Relaxed point defects in NaGeS2 (P-1)

Each is one defect in a periodic cell, named by the atoms that it adds and removes. Nearby atoms may have rearranged, and its site needn't be the most stable one. Unless it was free, the lattice is the bulk crystal's, which may come from another functional.

One interstitial S atom (Ge18Na18S37, charge -3, atomic moments summing to 0.7 μB), relaxed in r2SCAN:
73
Lattice="-0.9021 -5.7411 -10.0812 -10.5591 -8.1201 -0.0808 -10.3117 8.7227 -0.1182" pbc="T T T"
Na -15.093 -5.513 -10.192
S -16.071 -2.909 -9.584
S -13.958 0.448 -9.519
S -12.56 -11.387 -9.341
Ge -18.139 -3.463 -9.292
S -9.046 -3.05 -9.335
S -10.505 -7.494 -9.16
Ge -11.12 -3.613 -9.222
S -17.483 -7.26 -9.025
Ge -4.002 -4.205 -8.995
Na -6.756 -8.919 -8.708
Na -13.455 -8.967 -8.338
Na -9.806 -0.467 -8.296
Ge -11.583 -5.745 -8.179
Ge -18.548 -5.518 -8.117
S -13.671 -6.131 -7.758
S -19.161 -2.094 -7.797
Ge -4.295 -6.546 -7.741
S -6.544 -6.347 -7.685
S -5.258 -2.661 -7.72
S -12.246 -2.302 -7.736
S -10.093 2.256 -7.619
Na -14.853 -3.647 -7.105
Na -7.815 -3.831 -6.916
Na -0.883 -3.884 -6.736
S -15.756 -1.036 -6.666
S -17.326 -5.026 -6.265
S -10.462 -5.227 -6.231
S -14.242 0.275 -6.187
S -12.144 -9.381 -5.855
S -3.305 -5.165 -5.809
Ge -11.692 -3.332 -5.752
S -8.582 -1.142 -5.806
Ge -4.731 -3.499 -5.679
Ge -18.401 -3.017 -5.723
Na -12.766 -6.693 -5.131
Na -9.132 1.723 -5.082
Na -5.955 -6.781 -5.007
S -13.439 -3.866 -4.594
Ge -3.328 -1.843 -4.619
Ge -10.242 -1.727 -4.561
Ge -16.727 -1.526 -4.567
S -6.477 -4.058 -4.486
S -9.61 4.489 -4.511
S -18.36 0.229 -4.13
S -4.482 0.042 -3.98
S -11.468 0.131 -3.995
Na -6.999 -1.456 -3.516
Na -20.896 -1.148 -3.516
Na -14.006 -1.361 -3.372
S -2.694 -3.051 -2.777
S -11.781 -7.371 -2.595
S -9.629 -2.816 -2.615
S -15.209 1.07 -2.622
S -8.21 0.975 -2.543
Ge -17.277 0.53 -2.164
Na -5.217 -4.859 -2.055
Ge -10.287 0.592 -2.088
Ge -3.303 0.32 -2.027
Na -8.493 3.751 -1.959
Na -12.386 -4.729 -1.863
S -16.521 -3.24 -1.9
S -8.087 -6.428 -1.054
S -5.918 -2.237 -1.141
Ge -3.751 -1.882 -1.133
Ge -10.73 -1.555 -1.06
S -11.37 2.325 -1.103
Ge -17.626 -1.623 -1.018
S -4.325 1.984 -0.956
S -12.814 -2.13 -0.94
S -9.244 6.236 -0.827
Na -10.451 -8.025 -0.103
Na -6.653 0.351 -0.125

Na in place of one Ge atom (Ge17Na19S36, charge +1), relaxed in r2SCAN:
72
Lattice="-0.9021 -5.7411 -10.0812 -10.5591 -8.1201 -0.0808 -10.3117 8.7227 -0.1182" pbc="T T T"
S -8.979 -3.102 -9.352
S -15.938 -2.861 -9.407
S -13.762 1.12 -9.429
S -12.372 -11.407 -9.328
Ge -18.026 -3.402 -9.286
S -10.408 -7.489 -9.185
S -17.303 -7.242 -9.241
Ge -11.071 -3.631 -9.225
Ge -3.909 -3.811 -9.064
Na -13 -8.84 -8.584
Na -16.597 -0.308 -8.399
Ge -18.455 -5.535 -8.25
Na -9.662 -0.597 -8.288
Ge -11.488 -5.767 -8.156
Ge -4.457 -5.956 -8.113
S -19.143 -2.124 -7.755
S -6.556 -6.261 -7.717
S -13.586 -6.226 -7.704
S -12.149 -2.308 -7.715
S -9.962 2.13 -7.741
S -4.834 -2.508 -7.361
Na -7.725 -3.79 -6.854
Na -14.758 -3.562 -6.901
Na -11.16 4.493 -6.905
Na -5.551 0.148 -6.427
S -17.324 -5.061 -6.308
S -13.618 3.025 -6.251
S -10.35 -5.285 -6.233
Ge -11.494 -3.343 -5.755
Ge -18.546 -3.161 -5.786
S -8.306 -1.171 -5.802
S -15.421 -0.979 -5.844
Ge -4.426 -3.814 -5.507
Na -16.085 1.734 -5.219
Na -9.09 1.625 -5.137
Na -12.93 -6.467 -5.043
Ge -10.018 -1.751 -4.581
Ge -17.081 -1.58 -4.61
S -13.203 -3.8 -4.524
S -9.725 4.428 -4.532
S -6.215 -4.198 -4.405
S -2.922 -2.473 -4.432
S -11.306 0.09 -4.092
S -18.371 0.248 -4.074
S -4.852 0.801 -3.869
Na -13.864 -1.287 -3.47
Na -6.777 -1.449 -3.384
Na -20.904 -1.252 -3.349
S -11.873 -7.472 -2.705
S -16.472 -2.669 -2.662
S -9.45 -2.822 -2.624
S -8.132 0.993 -2.598
S -15.12 1.146 -2.623
S -2.653 -3.224 -2.522
Ge -3.469 0.483 -2.231
Ge -17.193 0.758 -2.168
Ge -10.199 0.601 -2.14
Na -12.042 -4.689 -2.013
Na -8.396 3.672 -1.989
Na -5.212 -4.87 -1.844
Ge -3.822 -1.691 -1.16
S -7.971 -6.236 -1.051
Ge -10.607 -1.544 -1.12
Ge -17.595 -1.395 -1.142
S -11.336 2.28 -1.098
S -12.691 -2.118 -0.999
S -5.871 -2.317 -0.882
S -9.103 6.132 -0.869
S -4.229 2.198 -0.838
Na -13.863 0.39 -0.158
Na -10.339 8.635 -0.189
Na -6.83 0.264 -0.144

Na in place of one Ge atom (Ge17Na19S36, charge +3), relaxed in r2SCAN:
72
Lattice="-0.9021 -5.7411 -10.0812 -10.5591 -8.1201 -0.0808 -10.3117 8.7227 -0.1182" pbc="T T T"
Na -21.582 -5.176 -10.221
Na -8.149 -5.579 -9.955
S -16.001 -2.717 -9.462
S -12.429 -11.434 -9.422
S -17.305 -7.233 -9.291
Ge -18.062 -3.381 -9.34
S -9.017 -3.072 -9.28
S -13.581 0.969 -9.326
Ge -3.965 -3.822 -9.15
Ge -11.103 -3.619 -9.165
S -10.389 -7.473 -9.15
Na -12.981 -8.849 -8.568
Ge -18.444 -5.527 -8.3
Na -9.768 -0.584 -8.251
Ge -4.476 -6.032 -8.234
Ge -11.509 -5.766 -8.111
Na -16.761 -0.464 -8.073
S -6.547 -6.416 -7.764
S -19.192 -2.147 -7.767
S -13.597 -6.258 -7.674
S -9.932 2.137 -7.718
S -12.204 -2.338 -7.636
S -4.844 -2.58 -7.382
Na -14.743 -3.614 -6.891
Na -11.15 4.498 -6.916
Na -7.749 -3.846 -6.797
Na -5.697 0.104 -6.596
S -17.274 -5.058 -6.4
S -13.619 2.982 -6.388
S -10.365 -5.318 -6.179
Ge -18.533 -3.213 -5.82
S -8.341 -1.207 -5.819
S -15.361 -1.064 -5.785
Ge -11.504 -3.369 -5.69
Ge -4.399 -3.881 -5.563
Na -16.008 1.664 -5.22
Na -12.931 -6.505 -5.054
Na -9.006 1.583 -5.118
Ge -17.075 -1.64 -4.615
S -9.684 4.32 -4.554
S -2.825 -2.576 -4.484
Ge -10.036 -1.75 -4.548
S -6.138 -4.21 -4.368
S -13.176 -3.887 -4.427
S -11.284 0.112 -4.06
S -18.358 0.222 -4.136
S -5.018 1.308 -4.13
Na -20.659 -1.393 -3.462
Na -6.868 -1.45 -3.525
Na -13.85 -1.343 -3.415
S -12.802 5.266 -2.756
S -16.534 -2.722 -2.655
S -9.441 -2.811 -2.582
S -15.13 1.066 -2.617
S -8.094 0.956 -2.519
S -2.012 0.102 -2.176
Ge -17.22 0.726 -2.199
Ge -4.23 0.876 -2.233
Ge -10.188 0.611 -2.107
Na -11.981 -4.487 -1.955
Na -15.366 3.709 -2.043
Na -8.391 3.649 -1.943
S -5.094 -1.061 -1.366
Ge -2.966 -1.704 -1.248
Ge -17.631 -1.415 -1.158
S -8.006 -6.249 -1.114
Ge -10.6 -1.518 -1.08
S -11.33 2.287 -1.062
S -12.687 -2.06 -0.938
S -9.159 6.148 -0.87
S -4.353 2.595 -0.804
Na -13.869 0.437 -0.138

Na in place of one Ge atom (Ge17Na19S36, charge -1), loosely relaxed in r2SCAN:
72
Lattice="-0.9021 -5.7411 -10.0812 -10.5591 -8.1201 -0.0808 -10.3117 8.7227 -0.1182" pbc="T T T"
Na -7.756 -5.438 -10.122
Na -11.542 2.803 -9.854
S -15.914 -2.662 -9.551
S -12.709 -11.374 -9.406
S -9.036 -2.971 -9.358
S -17.377 -7.18 -9.279
Ge -17.989 -3.271 -9.335
S -10.449 -7.479 -9.174
Ge -4.224 -3.944 -9.238
Ge -11.086 -3.617 -9.188
S -13.516 0.979 -8.46
Na -13.443 -8.873 -8.344
Ge -18.383 -5.414 -8.264
Na -16.295 -0.188 -8.34
Na -9.789 -0.444 -8.236
Ge -11.52 -5.757 -8.144
Ge -4.503 -6.033 -8.021
S -5.391 -2.548 -7.832
S -19.055 -2.005 -7.772
S -13.617 -6.07 -7.734
S -9.89 2.333 -7.688
S -6.654 -6.317 -7.629
S -12.19 -2.342 -7.646
Na -14.763 -3.496 -6.973
Na -7.884 -3.782 -6.878
Na -0.946 -3.876 -6.77
S -17.209 -4.958 -6.349
S -10.375 -5.294 -6.201
S -3.495 -5.255 -6.129
S -12.078 -9.333 -5.939
Ge -4.766 -3.429 -5.794
Ge -18.498 -3.123 -5.821
S -8.523 -1.15 -5.759
Ge -11.607 -3.421 -5.682
S -15.38 -0.945 -5.746
Na -5.728 -6.807 -5.053
Na -9.053 1.618 -5.126
Na -12.755 -6.781 -5.026
Ge -3.203 -1.97 -4.688
Ge -17.12 -1.5 -4.606
S -9.634 4.382 -4.568
S -13.31 -4.011 -4.489
S -6.425 -4.015 -4.492
Ge -10.186 -1.759 -4.532
S -4.543 -0.09 -4.195
S -18.41 0.346 -4.108
S -11.453 0.098 -4.02
Na -21.015 -1.264 -3.592
Na -13.963 -1.388 -3.366
Na -6.937 -1.499 -3.325
S -2.539 -3.441 -3.22
S -9.583 -2.829 -2.571
S -16.609 -2.588 -2.619
S -15.181 1.199 -2.592
S -8.227 0.979 -2.522
Na -4.932 -4.621 -2.155
Ge -17.276 0.854 -2.18
S -1.728 0.103 -2.076
Ge -10.306 0.572 -2.092
Ge -3.911 -0.005 -2.038
Na -8.502 3.743 -1.989
Na -12.347 -4.86 -1.932
S -8.002 -6.112 -1.061
S -5.097 -1.616 -1.096
Ge -17.719 -1.276 -1.116
S -4.522 2.014 -1.102
S -11.395 2.294 -1.055
Ge -10.719 -1.574 -1.048
S -12.801 -2.144 -0.927
Na -12.676 6.144 -0.907
S -9.24 6.24 -0.883
Na -13.913 0.446 -0.149

Na in place of one Ge atom (Ge17Na19S36, charge -3), relaxed in r2SCAN:
72
Lattice="-0.9021 -5.7411 -10.0812 -10.5591 -8.1201 -0.0808 -10.3117 8.7227 -0.1182" pbc="T T T"
Na -1.201 -5.891 -10.018
S -12.641 -11.418 -9.356
S -8.998 -3.036 -9.383
S -15.945 -2.861 -9.43
S -17.416 -7.262 -9.254
Ge -18.049 -3.368 -9.298
S -10.418 -7.472 -9.232
Ge -11.068 -3.641 -9.229
S -13.881 1.072 -9.205
Ge -4.199 -3.785 -9.042
Na -16.592 -0.279 -8.445
Ge -18.505 -5.504 -8.266
Na -9.679 -0.52 -8.315
Ge -11.488 -5.778 -8.164
Na -13.091 -8.939 -8.128
Ge -4.594 -5.94 -8.029
S -13.586 -6.092 -7.759
S -19.232 -2.094 -7.815
S -6.72 -6.321 -7.679
S -12.176 -2.319 -7.718
S -10.019 2.221 -7.719
S -5.219 -2.478 -7.567
Na -7.686 -3.773 -6.864
Na -14.81 -3.586 -6.924
Na -1.067 -3.757 -6.673
S -10.331 -5.244 -6.258
S -17.367 -4.985 -6.328
S -3.444 -5.659 -6.136
S -11.396 -9.222 -6.021
Ge -11.567 -3.382 -5.753
Ge -18.678 -3.139 -5.835
S -8.452 -1.168 -5.791
S -15.49 -1.005 -5.836
Ge -4.488 -3.577 -5.404
Na -12.6 -6.836 -5.159
Na -9.058 1.588 -5.158
Na -5.777 -6.89 -5.103
Ge -17.215 -1.54 -4.651
S -13.271 -3.946 -4.556
Ge -10.132 -1.767 -4.579
S -9.745 4.302 -4.505
S -6.402 -4.253 -4.448
Na -2.84 -1.61 -4.366
S -11.41 0.086 -4.08
S -18.401 0.341 -4.091
S -4.659 0.367 -3.958
Na -20.924 -1.17 -3.569
Na -6.745 -1.566 -3.473
Na -13.952 -1.399 -3.446
S -16.595 -2.629 -2.691
S -9.561 -2.839 -2.621
S -8.192 0.942 -2.581
S -15.117 1.11 -2.616
S -11.916 -7.435 -2.518
S -12.89 5.451 -2.317
Ge -17.217 0.805 -2.189
Ge -3.516 0.38 -2.097
Ge -10.269 0.565 -2.137
Na -5.007 -4.768 -2.008
Na -8.5 3.682 -1.999
Na -12.267 -4.734 -1.922
S -7.961 -6.18 -1.081
Ge -3.75 -1.836 -1.055
Ge -10.685 -1.567 -1.098
Ge -17.676 -1.33 -1.141
S -11.346 2.285 -1.108
S -5.886 -2.344 -0.879
S -12.768 -2.127 -0.931
S -4.452 2.123 -0.911
S -9.191 6.198 -0.928
Na -6.827 0.22 -0.133
Na -13.907 0.383 -0.143

Na in place of one Ge atom (Ge17Na19S36, charge +2, atomic moments summing to 0.6 μB), relaxed in r2SCAN:
72
Lattice="-0.9021 -5.7411 -10.0812 -10.5591 -8.1201 -0.0808 -10.3117 8.7227 -0.1182" pbc="T T T"
S -15.945 -2.831 -9.41
S -13.726 1.144 -9.427
S -12.39 -11.384 -9.343
S -17.3 -7.226 -9.252
Ge -18.026 -3.392 -9.285
S -8.991 -3.081 -9.343
S -10.399 -7.477 -9.189
Ge -11.08 -3.62 -9.222
Ge -3.913 -3.804 -9.076
Na -13.002 -8.814 -8.575
Ge -18.453 -5.527 -8.253
Na -9.697 -0.587 -8.281
Na -16.659 -0.327 -8.331
Ge -11.489 -5.759 -8.16
Ge -4.459 -5.947 -8.109
S -6.552 -6.263 -7.714
S -13.585 -6.218 -7.705
S -12.176 -2.318 -7.706
S -19.149 -2.124 -7.75
S -9.96 2.143 -7.745
S -4.873 -2.507 -7.398
Na -14.767 -3.566 -6.91
Na -11.129 4.516 -6.925
Na -7.754 -3.791 -6.843
Na -5.706 0.174 -6.524
S -17.32 -5.072 -6.304
S -13.612 3.072 -6.26
S -10.353 -5.281 -6.232
Ge -11.525 -3.358 -5.75
Ge -18.542 -3.162 -5.781
S -8.338 -1.178 -5.8
S -15.411 -0.991 -5.835
Ge -4.454 -3.786 -5.535
Na -16.058 1.725 -5.205
Na -12.839 -6.509 -5.08
Na -9.12 1.633 -5.134
Ge -10.056 -1.751 -4.58
Ge -17.077 -1.582 -4.606
S -13.224 -3.85 -4.51
S -2.925 -2.413 -4.469
S -9.727 4.43 -4.535
S -6.205 -4.18 -4.388
S -11.32 0.101 -4.083
S -18.362 0.255 -4.085
S -4.719 0.454 -3.9
Na -13.867 -1.306 -3.459
Na -20.838 -1.239 -3.365
Na -6.887 -1.528 -3.348
S -11.819 -7.447 -2.676
S -16.483 -2.676 -2.656
S -2.64 -3.16 -2.589
S -9.464 -2.824 -2.625
S -8.12 0.978 -2.588
S -15.118 1.134 -2.617
Ge -3.381 0.508 -2.166
Ge -17.195 0.756 -2.17
Ge -10.2 0.604 -2.142
Na -11.934 -4.641 -2.037
Na -8.409 3.676 -1.985
Na -15.491 3.818 -1.965
S -7.973 -6.237 -1.051
Ge -3.8 -1.705 -1.115
Ge -10.607 -1.539 -1.114
Ge -17.609 -1.394 -1.146
S -11.326 2.292 -1.108
S -12.688 -2.116 -0.998
S -5.837 -2.309 -0.853
S -4.256 2.186 -0.872
S -9.116 6.137 -0.866
Na -20.821 0.545 -0.252
Na -13.859 0.398 -0.157
Na -6.913 0.266 -0.097

Na in place of one Ge atom (Ge17Na19S36, charge -2, atomic moments summing to 0.6 μB), relaxed in r2SCAN:
72
Lattice="-0.9021 -5.7411 -10.0812 -10.5591 -8.1201 -0.0808 -10.3117 8.7227 -0.1182" pbc="T T T"
Na -1.188 -5.916 -10.054
S -12.605 -11.43 -9.375
S -8.985 -3.028 -9.382
S -15.938 -2.857 -9.422
S -17.421 -7.266 -9.259
Ge -18.033 -3.384 -9.308
S -10.406 -7.451 -9.218
Ge -11.062 -3.611 -9.231
S -13.886 1.056 -9.206
Ge -4.147 -3.807 -9.077
Na -16.616 -0.285 -8.41
Na -13.125 -8.893 -8.251
Ge -18.498 -5.513 -8.265
Na -9.683 -0.52 -8.313
Ge -11.487 -5.745 -8.178
Ge -4.586 -5.954 -8.064
S -13.582 -6.08 -7.772
S -19.174 -2.107 -7.805
S -12.171 -2.308 -7.707
S -10.016 2.223 -7.73
S -6.697 -6.294 -7.643
S -5.169 -2.516 -7.544
Na -7.714 -3.748 -6.856
Na -14.798 -3.585 -6.925
Na -0.958 -3.853 -6.75
S -10.337 -5.247 -6.255
S -17.341 -5.023 -6.336
S -3.379 -5.642 -6.176
S -11.669 -9.348 -6.022
Ge -18.617 -3.169 -5.827
S -8.454 -1.182 -5.779
S -15.466 -0.998 -5.831
Ge -11.577 -3.385 -5.743
Ge -4.394 -3.621 -5.583
Na -12.707 -6.806 -5.159
Na -9.059 1.581 -5.155
Na -5.726 -6.915 -5.081
S -13.281 -3.951 -4.55
Ge -10.141 -1.77 -4.568
Ge -17.181 -1.551 -4.641
S -6.208 -4.14 -4.451
S -9.716 4.31 -4.521
Na -3.009 -1.559 -4.252
S -11.414 0.083 -4.068
S -18.394 0.326 -4.103
S -4.738 0.448 -3.9
Na -20.99 -1.209 -3.57
Na -6.795 -1.492 -3.426
Na -13.947 -1.406 -3.431
S -16.581 -2.635 -2.678
S -9.553 -2.839 -2.612
S -8.199 0.946 -2.572
S -15.127 1.111 -2.615
S -11.953 -7.451 -2.537
S -12.931 5.467 -2.317
Ge -17.226 0.793 -2.186
Ge -3.552 0.413 -2.067
Ge -10.275 0.571 -2.126
Na -15.3 3.934 -2.053
Na -12.216 -4.733 -1.957
Na -8.498 3.683 -2.003
S -7.948 -6.169 -1.088
Ge -10.681 -1.568 -1.089
Ge -17.684 -1.342 -1.144
S -11.346 2.299 -1.107
Ge -3.792 -1.825 -1.044
S -12.758 -2.151 -0.927
S -4.449 2.174 -0.882
S -9.199 6.191 -0.938
S -5.917 -2.345 -0.848
Na -6.859 0.221 -0.123
Na -13.899 0.38 -0.148

Na in place of one S atom (Ge18Na19S35, charge +1), relaxed in r2SCAN:
72
Lattice="-0.9021 -5.7411 -10.0812 -10.5591 -8.1201 -0.0808 -10.3117 8.7227 -0.1182" pbc="T T T"
Na -11.219 2.943 -10.191
Na -7.932 -5.557 -10.135
S -12.529 -11.352 -9.414
S -8.992 -3.055 -9.367
S -15.901 -2.782 -9.433
Ge -17.99 -3.342 -9.299
S -13.737 1.146 -9.292
S -10.243 -7.405 -9.236
S -17.312 -7.19 -9.24
Ge -11.048 -3.752 -9.191
Ge -4.065 -3.737 -9.199
Na -12.747 -8.859 -8.39
Na -16.627 -0.259 -8.358
Ge -18.439 -5.469 -8.263
Na -9.813 -0.565 -8.321
Ge -11.69 -5.889 -8.092
Ge -4.518 -5.868 -8.141
S -6.594 -6.247 -7.7
S -12.195 -2.347 -7.731
S -19.09 -2.076 -7.748
S -9.954 2.244 -7.746
S -5.179 -2.455 -7.633
Na -7.821 -3.765 -6.91
Na -14.822 -3.343 -6.899
Na -0.829 -3.971 -6.809
Na -6.071 0.048 -6.475
S -10.281 -5.174 -6.298
S -17.269 -5.038 -6.327
S -3.359 -5.419 -6.212
S -11.985 -9.462 -5.779
Ge -11.573 -3.383 -5.79
Ge -18.52 -3.144 -5.77
S -8.483 -1.166 -5.809
S -15.391 -0.892 -5.8
Ge -4.587 -3.562 -5.68
Na -5.756 -6.863 -5.11
Na -12.369 -6.712 -5.098
Na -9.2 1.655 -5.145
S -13.293 -4.027 -4.618
Ge -10.188 -1.753 -4.573
Ge -17.076 -1.518 -4.608
S -6.302 -4.093 -4.49
Ge -3.144 -1.942 -4.526
S -9.665 4.392 -4.51
S -4.401 -0.067 -4.057
S -18.363 0.312 -4.084
S -11.405 0.108 -4.044
Na -20.846 -1.165 -3.454
Na -13.892 -1.391 -3.377
Na -7.021 -1.612 -3.293
S -16.484 -2.614 -2.656
S -15.121 1.205 -2.686
S -9.614 -2.851 -2.627
S -8.105 0.977 -2.65
S -11.737 -7.35 -2.542
S -2.587 -2.985 -2.549
Ge -10.185 0.617 -2.154
Ge -17.186 0.82 -2.178
Ge -3.275 0.446 -2.073
Na -5.109 -4.786 -1.964
Na -12.114 -4.54 -1.998
Na -8.465 3.674 -1.938
S -11.247 2.341 -1.151
S -7.941 -6.162 -1.055
Ge -17.603 -1.332 -1.14
S -4.314 2.214 -1.088
Ge -3.721 -1.697 -1.038
Ge -10.554 -1.487 -1.042
S -5.786 -2.291 -0.863
S -9.112 6.209 -0.895
S -12.673 -1.924 -0.727
Na -13.635 0.747 -0.42

Na in place of one S atom (Ge18Na19S35, charge +3), relaxed in r2SCAN:
72
Lattice="-0.9021 -5.7411 -10.0812 -10.5591 -8.1201 -0.0808 -10.3117 8.7227 -0.1182" pbc="T T T"
Na -14.875 -5.415 -10.189
S -12.622 -11.362 -9.387
S -9.089 -3.037 -9.362
S -15.947 -2.907 -9.373
Ge -4.118 -3.903 -9.299
Ge -18.047 -3.385 -9.255
S -10.487 -7.454 -9.164
S -17.358 -7.189 -9.234
Ge -11.173 -3.59 -9.213
S -13.866 0.89 -9.162
Na -13.574 -8.804 -8.576
Na -16.407 -0.421 -8.383
Ge -4.566 -6.027 -8.17
Ge -11.602 -5.729 -8.171
Ge -18.495 -5.513 -8.195
Na -9.739 -0.542 -8.243
S -5.25 -2.598 -7.774
S -13.657 -6.208 -7.676
S -12.272 -2.324 -7.668
S -19.155 -2.03 -7.737
S -10.023 2.195 -7.747
S -6.648 -6.244 -7.538
Na -11.109 4.593 -7.079
Na -14.853 -3.653 -6.873
Na -7.949 -3.667 -6.912
Na -8.87 -7.83 -6.74
S -3.316 -5.577 -6.302
S -10.424 -5.28 -6.238
S -17.417 -5.027 -6.234
Ge -4.351 -3.632 -6.016
Ge -18.629 -3.142 -5.762
S -15.469 -1.036 -5.807
Ge -11.649 -3.352 -5.702
S -8.467 -1.187 -5.735
Na -15.827 1.648 -5.178
Na -12.877 -6.528 -5.082
Na -9.183 1.624 -5.132
Ge -17.151 -1.593 -4.574
S -9.888 4.522 -4.593
S -13.335 -3.917 -4.483
Ge -10.181 -1.749 -4.548
S -5.832 -3.716 -4.303
Ge -3.902 -2.403 -4.059
S -18.416 0.283 -4.096
S -4.462 -0.24 -3.973
S -11.443 0.106 -4.046
Na -13.949 -1.342 -3.43
Na -7.129 -1.345 -3.278
Na -20.88 -1.25 -3.284
S -11.768 -7.473 -2.698
S -9.564 -2.828 -2.594
S -16.556 -2.641 -2.618
S -8.243 1.061 -2.551
S -15.157 1.166 -2.608
S -2.671 -3.201 -2.393
Ge -17.235 0.798 -2.151
Na -12.001 -4.633 -2.057
Ge -3.26 0.254 -2.061
Ge -10.314 0.622 -2.115
Na -8.593 3.747 -1.978
Na -15.443 3.8 -1.844
S -4.358 2.019 -1.151
Ge -10.712 -1.54 -1.104
Ge -17.654 -1.343 -1.098
S -11.444 2.302 -1.083
S -7.975 -6.161 -1.04
S -12.788 -2.12 -1.007
Ge -3.768 -1.828 -0.909
S -5.868 -2.306 -0.824
S -9.173 6.219 -0.827
Na -10.349 -7.992 -0.191
Na -7.047 0.241 -0.068

Na in place of one S atom (Ge18Na19S35, charge -1), relaxed in r2SCAN:
72
Lattice="-0.9021 -5.7411 -10.0812 -10.5591 -8.1201 -0.0808 -10.3117 8.7227 -0.1182" pbc="T T T"
Na -11.234 2.912 -10.176
Na -8.244 -5.569 -10.107
Na -15.048 -5.767 -10.047
Ge -11.367 -3.219 -9.451
S -15.862 -2.828 -9.456
S -12.538 -11.395 -9.349
S -10.521 -7.256 -9.301
Ge -17.953 -3.41 -9.268
S -9.124 -3.011 -9.32
S -17.378 -7.302 -9.209
Ge -4.076 -3.791 -9.153
S -13.796 1.041 -9.218
Na -12.987 -8.727 -8.426
Ge -11.599 -5.454 -8.337
Na -16.583 -0.318 -8.326
Ge -18.41 -5.541 -8.207
Na -9.767 -0.601 -8.16
Ge -4.553 -5.922 -8.104
S -6.625 -6.305 -7.652
S -13.631 -6.088 -7.718
S -19.045 -2.108 -7.747
S -9.941 2.241 -7.72
S -5.203 -2.515 -7.638
S -12.2 -2.238 -7.463
Na -7.92 -3.763 -6.931
Na -14.651 -3.595 -6.866
Na -0.846 -3.995 -6.766
S -10.364 -5.281 -6.376
S -17.258 -5.058 -6.29
S -3.398 -5.45 -6.163
Ge -18.507 -3.203 -5.763
S -8.349 -1.215 -5.783
S -15.386 -1.006 -5.794
S -12.04 -9.567 -5.741
Ge -4.667 -3.594 -5.675
Ge -11.508 -3.45 -5.675
Na -12.59 -6.732 -5.216
Na -16.003 1.781 -5.195
Na -9.059 1.476 -5.131
Ge -10.063 -1.841 -4.583
Ge -17.073 -1.58 -4.591
S -6.383 -4.161 -4.5
Ge -3.214 -1.991 -4.504
S -9.646 4.338 -4.493
S -13.202 -4.059 -4.439
S -11.416 -0.065 -4.309
S -18.308 0.301 -4.071
S -4.417 -0.115 -3.963
Na -13.781 -1.451 -3.479
Na -20.856 -1.217 -3.477
Na -7.03 -1.469 -3.322
S -11.722 -7.434 -2.552
S -9.538 -2.754 -2.556
S -16.479 -2.638 -2.621
S -8.348 0.926 -2.563
S -15.067 1.185 -2.575
S -2.661 -3.077 -2.487
Ge -10.596 0.936 -2.316
Ge -17.16 0.765 -2.143
Na -11.895 -4.598 -1.997
Ge -3.26 0.382 -2.045
Na -5.575 -4.757 -1.928
Na -8.255 3.578 -1.905
Na -12.671 2.938 -1.425
Ge -10.761 -1.299 -1.223
Ge -17.624 -1.379 -1.103
S -7.942 -6.225 -1.018
S -12.777 -2.175 -0.978
Ge -3.758 -1.733 -0.974
S -4.303 2.131 -1.05
S -9.14 6.183 -0.905
S -5.844 -2.264 -0.818

Na in place of one S atom (Ge18Na19S35, charge -3), relaxed in r2SCAN:
72
Lattice="-0.9021 -5.7411 -10.0812 -10.5591 -8.1201 -0.0808 -10.3117 8.7227 -0.1182" pbc="T T T"
S -13.88 1.223 -9.461
S -9.061 -3.142 -9.409
S -15.806 -2.598 -9.411
S -12.455 -11.375 -9.303
S -10.146 -7.402 -9.278
Ge -11.106 -3.861 -9.201
Ge -4.06 -3.591 -9.193
Ge -17.869 -3.303 -9.21
S -16.077 -6.622 -8.6
Na -9.955 -0.623 -8.508
Na -6.202 -8.855 -8.352
Na -13.188 -8.93 -8.285
Ge -4.555 -5.812 -8.272
Ge -11.695 -6.034 -8.1
Ge -17.838 -5.436 -8.097
S -9.384 2.052 -7.916
S -19.131 -2.067 -7.763
S -6.638 -6.192 -7.75
S -12.236 -2.424 -7.748
S -5.108 -2.552 -7.404
Na -11.103 4.636 -7.005
Na -7.759 -3.793 -6.911
Na -14.933 -3.341 -6.855
Na -6.118 -0.121 -6.53
S -3.362 -5.636 -6.322
S -10.311 -5.237 -6.296
S -17.233 -4.753 -5.982
S -8.557 -1.258 -5.865
S -11.939 -9.528 -5.841
Ge -11.612 -3.455 -5.802
S -15.576 -0.89 -5.797
Ge -18.681 -3.022 -5.715
Ge -4.471 -3.773 -5.599
Na -9.159 1.682 -5.225
Na -12.534 -6.844 -5.089
Na -5.818 -6.959 -5.04
S -13.331 -4.051 -4.632
Ge -3.08 -2.108 -4.572
Ge -10.224 -1.828 -4.596
S -9.861 4.345 -4.566
S -6.251 -4.261 -4.453
Ge -17.282 -1.434 -4.539
S -4.521 -0.431 -4.407
S -11.424 0.041 -4.068
S -18.437 0.408 -3.923
Na -6.944 -1.698 -3.415
Na -10.672 -9.759 -3.328
Na -14.111 -1.472 -3.303
S -9.584 -2.909 -2.671
S -16.674 -2.634 -2.74
S -8.116 0.994 -2.736
S -15.177 1.062 -2.565
S -12.122 -7.297 -2.504
S -2.652 -2.918 -2.517
Ge -3.861 0.951 -2.341
Ge -10.171 0.569 -2.203
Na -8.542 3.752 -2.044
Na -5.184 -4.854 -1.894
Na -12.172 -4.605 -1.89
Ge -17.23 0.527 -1.903
Ge -3.916 -1.397 -1.261
S -11.295 2.235 -1.166
Ge -10.476 -1.53 -1.065
S -9.39 6.178 -1.034
S -7.852 -6.226 -0.914
S -5.915 -2.316 -0.946
S -12.573 -1.926 -0.717
Ge -17.713 -1.711 -0.721
S -4.233 3.115 -0.692
Na -13.74 0.722 -0.286
Na -0.103 -0.075 -0.125
Na -7.017 0.125 -0.135
